Relaxed structures: amorphous In81Ge13Zn6 oxide

A learned potential made each cell by melting and quenching, and DFT then relaxed it at 0 K.

A cell of the glass, with its volume free (Ge5In32O60Zn2), relaxed in r2SCAN+rVV10:
99
Lattice="10.9513 0 0 0 10.9513 0 0 0 10.9513" pbc="T T T"
In 10.404 7.954 0.128
In 7.851 10.201 0.237
Zn 0.381 0.983 0.321
In 9.373 4.357 0.252
Ge 2.458 8.96 0.373
In 4.228 1.428 0.487
O 7.754 3.014 0.558
O 9.605 0.269 0.746
Ge 7.283 6.919 0.847
O 4.797 3.311 0.9
O 5.804 5.816 0.872
O 2.014 1.841 1.183
O 10.384 2.871 1.247
O 8.608 8.23 1.161
O 1.478 10.171 1.204
In 1.813 5.947 1.258
O 8.288 5.552 1.646
O 2.756 7.975 1.861
O 6.356 8.107 1.887
In 6.358 4.077 2.058
O 0.11 7.341 2.083
O 4.554 0.36 2.258
In 8.949 1.518 2.26
O 7.501 10.796 2.291
In 4.679 7.148 2.48
O 3.494 5.483 2.619
In 2.545 0.353 2.661
In 0.858 2.899 2.777
O 0.884 4.973 2.888
O 7.224 2.43 3.134
In 9.683 6.097 3.131
In 7.895 9.024 3.304
In 0.889 8.589 3.476
O 10.616 1.342 3.644
In 6.032 0.659 3.779
O 2.496 2.078 3.889
O 9.537 4.119 3.972
O 6.348 4.95 3.953
O 8.168 7.155 4.159
O 1.888 10.2 4.277
In 2.485 5.596 4.401
O 9.994 9.245 4.361
O 4.921 7.805 4.492
O 6.975 10.089 4.875
In 7.638 3.58 4.97
O 2.009 7.606 4.97
O 4.227 0.192 5.144
O 10.575 6.295 5.216
In 0.073 0.049 5.295
Ge 10.535 4.518 5.42
Ge 3.067 1.511 5.45
O 1.295 4.144 5.52
In 3.603 9.073 5.528
In 5.797 6.181 5.606
O 6.751 1.83 5.653
In 9.094 7.758 5.937
O 3.814 5.636 5.986
O 3.884 2.897 6.1
O 9.385 3.824 6.523
In 7.569 0.166 6.625
O 1.794 1.123 6.598
O 6.532 4.353 6.654
Zn 0.946 7.623 6.728
O 9.718 0.85 6.767
O 0.651 9.506 6.802
O 7.328 6.909 7.013
O 8.62 9.42 7.178
In 5.513 2.579 7.338
In 2.722 4.416 7.254
O 3.954 8.83 7.583
O 5.855 0.569 7.812
O 10.05 7.139 7.835
O 1.841 6.306 7.866
In 9.965 2.506 8.123
O 0.892 3.597 8.303
In 10.4 10.26 8.271
In 7.233 5.225 8.421
In 2.16 1.731 8.646
O 3.673 3.229 8.741
In 7.979 8.132 8.69
In 0.063 5.541 8.778
O 5.142 5.938 8.762
In 3.469 7.239 8.935
O 8.377 1.426 9.015
In 4.918 10.152 9.031
O 9.18 4.322 9.115
O 6.311 3.392 9.224
O 0.311 1.002 9.266
O 3.393 0.492 9.788
O 6.632 9.217 9.792
O 9.447 9.265 9.794
Ge 7.197 2.122 10.088
O 7.854 6.542 10.102
O 1.321 8.247 10.194
In 4.586 4.615 10.275
O 3.957 8.778 10.442
O 2.887 5.799 10.482
O 6.213 0.816 10.722
O 10.891 5.832 10.863

A cell of the glass, with its volume free (Ge5In32O61Zn3), relaxed in r2SCAN+rVV10:
101
Lattice="10.9587 0 0 0 10.9587 0 0 0 10.9587" pbc="T T T"
O 5.571 4.185 0.003
O 2.387 0.359 0.141
In 7.201 5.665 0.207
O 9.107 6.73 0.224
O 5.1 1.033 0.447
In 0.601 10.014 0.652
O 4.061 9.07 0.792
In 6.558 2.617 1.024
O 6.277 7.284 1.014
In 9.151 0.756 1.216
Ge 3.503 1.16 1.244
In 3.927 4.672 1.287
O 8.094 4.089 1.388
O 2.099 5.491 1.499
O 1.3 8.165 1.499
In 5.77 10.054 1.459
O 9.475 9.181 1.646
O 10.458 4.949 1.761
O 0.213 0.703 1.873
In 10.133 7.194 1.998
O 3.309 2.666 2.087
O 7.466 0.005 2.235
O 3.886 0.043 2.62
In 2.958 8.919 2.575
Ge 9.361 3.846 2.722
O 5.485 4.972 2.717
O 8.954 2.116 2.798
O 6.086 2.334 3.094
In 5.955 6.957 3.097
In 1.221 5.058 3.299
O 6.057 9.04 3.377
In 8.198 9.215 3.399
O 8.348 7.159 3.459
O 3.861 7.381 3.55
O 0.01 3.379 3.709
In 0.742 1.146 3.797
O 0.156 6.854 3.821
O 1.515 9.965 3.758
In 7.561 1.129 4.118
In 4.343 1.529 4.087
O 8.629 4.59 4.177
In 6.419 4.089 4.458
O 2.762 4.648 4.558
O 8.848 10.578 4.76
O 2.475 1.556 5.019
In 0.909 8.527 5.02
O 5.942 6.031 5.23
In 9.356 6.444 5.24
O 5.762 0.364 5.254
In 3.847 6.255 5.323
Zn 5.576 9.408 5.31
O 10.779 1.409 5.614
O 7.659 2.644 5.574
O 4.886 2.963 5.621
In 9.906 3.266 5.742
O 7.247 8.598 5.952
In 2.877 3.309 6.132
O 10.78 5.166 6.092
O 2.133 7.205 6.071
O 10.197 8.231 6.19
O 4.543 8.124 6.494
Zn 1.027 0.555 6.831
In 8.644 9.917 6.787
In 6.188 1.779 6.939
O 8.122 5.631 6.912
O 1.844 9.672 6.858
In 6.585 7.081 7.123
O 3.484 5.109 7.286
Ge 2.989 8.408 7.404
O 1.304 3.468 7.528
In 1.285 5.64 7.517
O 9.216 3.087 7.763
O 10.398 10.733 7.768
O 7.728 0.555 7.886
O 6.282 3.694 8.021
Ge 7.942 4.277 8.033
In 10.934 8.725 8.214
O 5.135 0.998 8.539
O 1.909 1.158 8.474
O 1.867 7.483 8.498
O 8.762 8.479 8.456
O 3.871 9.132 8.849
In 9.466 1.302 8.976
O 6.011 6.496 9.01
In 4.583 4.712 9.072
Ge 1.57 2.788 9.165
In 3.501 0.153 9.31
Zn 6.652 0.329 9.578
O 0.737 5.416 9.588
O 8.312 4.685 9.683
O 3.055 3.318 9.916
O 10.95 2.668 10.01
O 0.206 8.468 10.23
In 5.039 7.926 10.283
O 3.742 6.218 10.464
In 8.744 8.758 10.5
O 6.69 9.559 10.503
O 9.827 10.76 10.465
O 7.856 1.62 10.642
In 10.144 4.642 10.628
In 1.76 6.888 10.731

A cell of the glass, with its volume free (Ge5In32O60Zn2), relaxed in r2SCAN+rVV10:
99
Lattice="10.8802 0 0 0 10.8802 0 0 0 10.8802" pbc="T T T"
O 2.997 10.065 0.091
Ge 0.157 5.719 0.261
O 0.543 7.608 0.26
In 9.784 9.212 0.332
In 4.886 9.258 0.269
O 9.638 4.392 0.64
O 10.215 1.524 0.691
O 4.73 2.365 0.746
In 5.872 4.165 0.662
O 3.93 5.229 0.764
In 2.725 3.461 1.091
In 1.525 0.301 1.182
O 7.576 2.683 1.155
Ge 9.335 2.822 1.435
O 6.056 10.82 1.422
O 8.414 8.478 1.684
In 7.294 6.788 1.775
O 5.534 7.988 1.761
O 0.419 5.827 2.037
O 0.299 9.798 2.031
In 4.22 6.503 2.432
O 1.286 3.135 2.514
O 6.165 5.18 2.523
In 0.938 7.766 2.519
In 4.916 1.312 2.669
O 2.942 8.142 2.694
O 2.854 0.451 2.872
In 7.011 9.681 2.932
O 9.531 3.081 3.146
O 8.64 0.078 3.2
O 3.926 3.127 3.319
In 0.218 4.583 3.723
O 10.388 8.274 3.945
In 10.494 10.35 3.938
O 7.019 7.823 3.988
O 6.352 2.155 4.137
O 5.289 10.464 4.061
In 2.168 2.107 4.152
O 9.259 5.564 4.228
In 3.322 9.614 4.218
In 8.455 1.8 4.375
In 5.545 4.052 4.445
O 4.402 5.867 4.428
O 1.352 6.397 4.622
Zn 8.788 7.483 4.597
O 0.313 1.192 4.837
O 1.443 9.66 5.246
O 1.454 3.783 5.382
In 5.78 7.166 5.501
O 6.943 5.244 5.639
O 3.401 1.146 5.743
O 3.866 8.192 5.689
Ge 8.669 4.901 5.765
In 2.834 5.469 5.771
O 7.894 0.499 5.911
In 5.752 0.76 5.855
O 9.034 3.181 5.927
In 0.489 7.857 5.869
O 9.256 8.133 6.336
O 4.503 4.046 6.486
In 1.209 0.356 6.685
O 9.964 5.489 6.845
Zn 3.146 2.661 6.987
O 5.803 9.969 7.113
O 6.453 2.402 7.162
In 0.392 3.948 7.38
In 8.548 1.645 7.52
O 5.564 7.242 7.512
O 10.311 0.446 7.745
O 2.099 5.208 7.694
In 4.135 8.842 7.662
O 1.46 2.192 7.859
O 0.741 7.927 7.923
Ge 5.488 3.543 8.129
O 2.639 10.333 8.146
In 9.576 7.286 8.189
O 7.76 5.951 8.281
O 9.736 3.087 8.704
In 7.175 9.776 8.651
O 4.072 2.686 8.762
O 5.07 5.188 9.005
Ge 6.295 6.581 9.048
O 8.065 0.656 9.366
O 3.399 7.748 9.416
O 8.797 8.738 9.444
In 0.012 1.441 9.526
In 3.048 5.7 9.471
In 3.477 0.858 9.567
O 6.675 3.317 9.595
O 10.137 5.887 9.631
In 1.625 8.871 9.554
In 8.515 4.516 9.671
O 5.36 10.817 9.696
O 6.145 8.196 9.791
O 0.38 10.364 10.289
O 1.549 4.749 10.588
In 6.63 1.328 10.698
O 1.989 1.84 10.718
O 7.018 5.817 10.777

A cell of the glass, with its volume free (Ge5In32O61Zn3), relaxed in r2SCAN+rVV10:
101
Lattice="10.9836 0 0 0 10.9836 0 0 0 10.9836" pbc="T T T"
O 2.74 3.015 0.106
In 6.948 5.994 0.236
In 8.168 8.835 0.239
O 3.499 10.701 0.222
Ge 2.085 4.617 0.316
In 1.699 9.667 0.289
O 10.19 2.31 0.498
In 10.504 6.152 0.732
O 5.542 7.365 0.886
O 3.533 5.362 0.968
O 2.491 7.898 1.005
In 10.213 0.27 1.059
In 8.441 3.351 1.117
In 4.734 3.598 1.225
O 5.078 1.622 1.589
In 6.828 0.492 1.699
O 6.683 4.491 1.718
O 0.944 4.663 1.679
O 8.033 7.424 1.803
O 0.427 9.747 1.92
O 8.602 10.181 1.939
In 3.804 0.216 2.361
O 2.027 1.252 2.486
In 0.659 2.788 2.51
O 10.877 7.09 2.519
O 7.597 2.136 2.68
In 6.104 7.735 2.918
O 5.646 10.088 2.865
O 9.657 3.946 2.968
In 2.194 7.92 3.01
O 10.39 1.198 3.128
In 9.347 8.479 3.267
O 4.418 3.88 3.362
O 4.1 7.15 3.738
In 6.432 4.169 3.769
O 2.777 9.837 3.765
In 0.928 10.881 3.774
In 10.833 5.408 3.914
In 8.926 2.198 4.276
O 1.387 3.865 4.306
In 3.131 5.122 4.338
O 6.628 6.137 4.273
O 7.512 8.629 4.433
O 1.572 6.645 4.59
O 10.616 9.448 4.705
In 6.454 10.461 4.862
O 9.762 6.82 5.006
O 8.22 0.473 5.341
O 5.072 1.153 5.265
O 7.358 3.308 5.396
O 1.646 0.892 5.542
O 10.162 2.994 5.781
In 7.863 6.726 5.824
In 4.478 7.577 5.808
In 3.442 0.003 5.923
O 4.891 9.55 5.871
O 4.331 5.511 6.074
In 0.451 7.824 6.05
In 1.175 2.772 6.27
Zn 5.852 2.444 6.388
In 9.678 10.562 6.446
O 2.597 8.128 6.75
O 2.079 4.558 6.979
O 6.249 7.486 6.989
In 8.717 3.457 7.201
O 0.353 9.649 7.26
O 8.693 8.793 7.437
O 8.12 5.437 7.46
Ge 3.735 4.844 7.617
O 4.775 3.438 7.807
O 10.832 6.822 7.814
O 9.485 1.158 7.987
O 7.044 2.336 8.014
Ge 7.054 8.534 8.115
O 3.201 10.701 8.123
O 6.534 10.234 8.231
O 1.549 2.269 8.313
Zn 0.856 5.254 8.335
Ge 2.735 8.983 8.271
O 10.226 3.99 8.625
In 10.457 8.718 8.886
O 3.418 5.822 8.993
Zn 9.265 5.861 8.951
O 4.226 8.499 9.177
In 7.915 0.571 9.267
In 10.773 2.096 9.404
Ge 5.96 2.883 9.355
O 1.535 8.6 9.484
O 4.846 1.509 9.573
In 2.738 1.366 9.748
O 7.154 7.702 9.663
In 5.018 10.368 9.773
O 9.408 10.253 10.154
O 5.674 4.361 10.27
O 1.028 5.534 10.263
O 0.89 0.488 10.45
O 9.741 7.515 10.376
O 7.345 2.196 10.553
In 3.879 7.032 10.679
O 8.823 5.098 10.909
O 6.751 10.417 10.889

A cell of the glass, with its volume free (Ge5In32O60Zn2), relaxed in r2SCAN+rVV10:
99
Lattice="10.974 0 0 0 10.974 0 0 0 10.974" pbc="T T T"
In 5.415 7.755 0.036
O 10.081 9.833 0.026
In 6.054 0.88 0.42
O 3.241 4.29 0.445
O 7.505 4.86 0.486
O 8.111 0.622 0.619
In 2.396 2.303 0.634
O 0.782 7.831 0.698
O 3.51 8.106 0.657
O 0.008 2.482 0.771
In 9.628 4.047 0.793
O 6.083 9.638 0.777
In 2.824 10.049 1.012
O 4.081 0.912 1.147
In 1.477 5.839 1.104
O 1.303 0.433 1.171
O 8.871 7.845 1.275
Ge 10.436 8.749 1.357
O 5.745 6.754 1.923
O 6.382 2.321 2.089
O 10.725 5.276 2.101
In 6.495 4.651 2.388
O 8.606 3.463 2.602
Zn 7.416 7.565 2.565
O 2.435 2.619 2.713
In 0.506 1.553 2.8
O 2.623 5.946 2.779
In 3.891 7.568 2.753
O 10.538 9.443 2.942
O 2.636 9.242 2.95
In 4.506 2.016 3.054
Ge 7.803 1.915 3.261
O 7.806 5.855 3.542
O 7.255 0.2 3.576
O 9.547 1.277 3.638
O 4.854 4.091 3.594
In 9.728 4.802 3.927
In 2.45 4.302 3.996
O 7.52 8.656 4.179
O 4.408 0.424 4.294
In 9.035 10.175 4.321
O 0.369 3.465 4.406
In 1.183 9.276 4.451
O 0.983 0.511 4.616
O 4.818 8.037 4.613
In 5.801 9.931 4.62
O 7.127 2.733 4.709
O 1.396 7.236 5.005
In 7.622 6.913 5.42
O 3.333 2.823 5.483
In 2.844 0.785 5.637
In 5.173 4.105 5.739
O 9.436 5.874 5.694
O 10.321 9.021 5.662
In 10.553 1.861 5.763
O 3.233 5.27 5.751
In 3.297 7.337 5.902
O 2.701 9.594 6.007
O 9.035 0.332 6.179
O 5.982 5.956 6.35
In 7.486 1.759 6.508
In 0.006 7.003 6.504
O 6.287 10.79 6.58
O 9.179 2.991 6.87
O 1.202 2.038 7.043
In 2.081 3.947 7.026
O 5.869 2.801 7.233
O 7.836 8.075 7.151
O 0.483 5.138 7.491
O 3.434 0.571 7.647
In 9.495 9.648 7.562
O 2.76 7.529 7.921
In 3.461 9.485 8.01
In 6.488 6.786 8.224
Ge 6.375 10.203 8.234
In 9.671 4.407 8.28
O 10.647 8.041 8.312
O 3.655 4.179 8.389
O 5.373 8.75 8.455
O 10.486 0.361 8.728
In 1.501 0.708 8.688
In 4.517 2.136 8.659
O 7.58 4.971 8.67
O 7.985 10.268 8.908
O 5.568 0.374 9.329
In 1.311 7.899 9.528
O 2.605 2.107 9.639
O 2.211 9.85 9.703
O 5.01 6.076 9.769
O 8.774 2.934 9.93
Ge 3.524 5.125 9.873
Ge 7.214 3.85 9.991
O 7.309 7.643 10.046
O 1.99 6.007 10.053
O 10.102 5.392 10.172
O 5.796 2.894 10.258
In 9.872 1.022 10.602
Zn 8.702 6.534 10.649
In 7.983 9.534 10.932

A cell of the glass, with its volume free (Ge6In32O62Zn2), relaxed in r2SCAN+rVV10:
102
Lattice="11.0096 0 0 0 11.0096 0 0 0 11.0096" pbc="T T T"
O 3.812 5.829 0.017
In 5.596 6.97 0.049
O 4.1 0.799 0.183
O 7.712 7.39 0.152
O 9.674 2.63 0.379
In 2.037 6.779 0.411
In 8.37 9.296 0.423
O 0.596 5.231 0.753
O 8.856 0.211 0.965
O 10.366 8.417 1.042
In 4.09 9.968 1.04
O 6.498 2.696 1.124
O 3.048 3.177 1.059
O 2.223 8.811 1.074
O 0.78 0.018 1.152
In 9.567 6.393 1.364
O 6.507 10.094 1.444
In 10.396 1.329 1.927
In 7.151 0.98 2.085
In 4.82 3.175 2.097
O 8.213 4.866 2.149
O 5.627 7.126 2.081
In 1.693 4.259 2.279
O 2.333 6.328 2.545
In 0.684 9.478 2.502
O 0.23 2.94 2.946
O 8.265 7.694 2.955
O 4.274 9.386 3.003
O 5.407 1.498 3.228
O 8.651 1.91 3.226
In 6.462 8.976 3.192
O 5.069 4.693 3.444
In 6.794 5.92 3.367
In 3.983 7.36 3.361
O 10.517 5.825 3.477
In 9.414 3.942 3.697
O 2.764 1.313 3.881
O 10.923 0.137 4.01
O 0.606 8.311 4.193
O 2.164 4.134 4.368
O 7.502 10.413 4.395
In 1.399 6.284 4.536
Ge 4.329 1.272 4.598
In 9.431 7.311 4.595
O 5.9 7.587 4.654
In 1.116 2.127 4.84
O 8.139 5.547 5.005
In 9.093 0.931 5.068
O 3.366 6.661 5.214
In 4.066 4.471 5.328
O 9.984 2.858 5.432
O 4.836 10.768 5.398
O 4.616 2.482 5.847
In 0.503 9.704 5.816
Ge 6.543 10.725 5.879
O 0.61 5.57 6.312
O 9.864 8.242 6.331
O 7.334 1.185 6.371
O 5.61 5.369 6.378
O 1.739 0.278 6.458
In 5.044 7.421 6.602
Ge 7.41 5.434 6.687
O 9.996 10.973 6.722
O 1.239 2.746 6.876
O 7.43 3.704 7.063
O 1.484 8.255 7.088
O 6.871 9.508 7.084
Zn 9.382 3.481 7.23
Zn 3.454 11.008 7.209
Ge 1.506 4.401 7.312
O 3.227 4.557 7.302
O 4.161 9.173 7.461
O 9.154 5.478 7.573
O 7.038 6.993 7.559
In 6.072 2.36 7.841
In 10.966 6.914 7.883
In 8.934 9.536 7.866
O 4.982 0.665 8.129
In 0.671 1.079 8.154
O 3.845 6.984 8.41
Ge 2.712 8.429 8.405
O 10.151 2.488 8.669
O 0.907 5.05 8.838
In 5.723 9.972 8.945
In 4.24 5.065 9.108
O 9.643 8.002 9.095
O 2.371 10.102 9.099
In 8.172 6.488 9.267
O 10.487 10.76 9.347
O 7.366 2.336 9.51
O 4.38 3.038 9.482
O 1.434 7.702 9.625
O 7.753 10.221 9.563
In 8.954 1.124 9.937
O 1.621 2.17 9.868
O 6.343 5.315 9.9
In 10.951 3.815 10.224
O 4.889 8.837 10.444
Ge 3.253 2.16 10.534
O 9.249 5.2 10.534
In 0.809 9.633 10.503
In 7.692 3.84 10.973
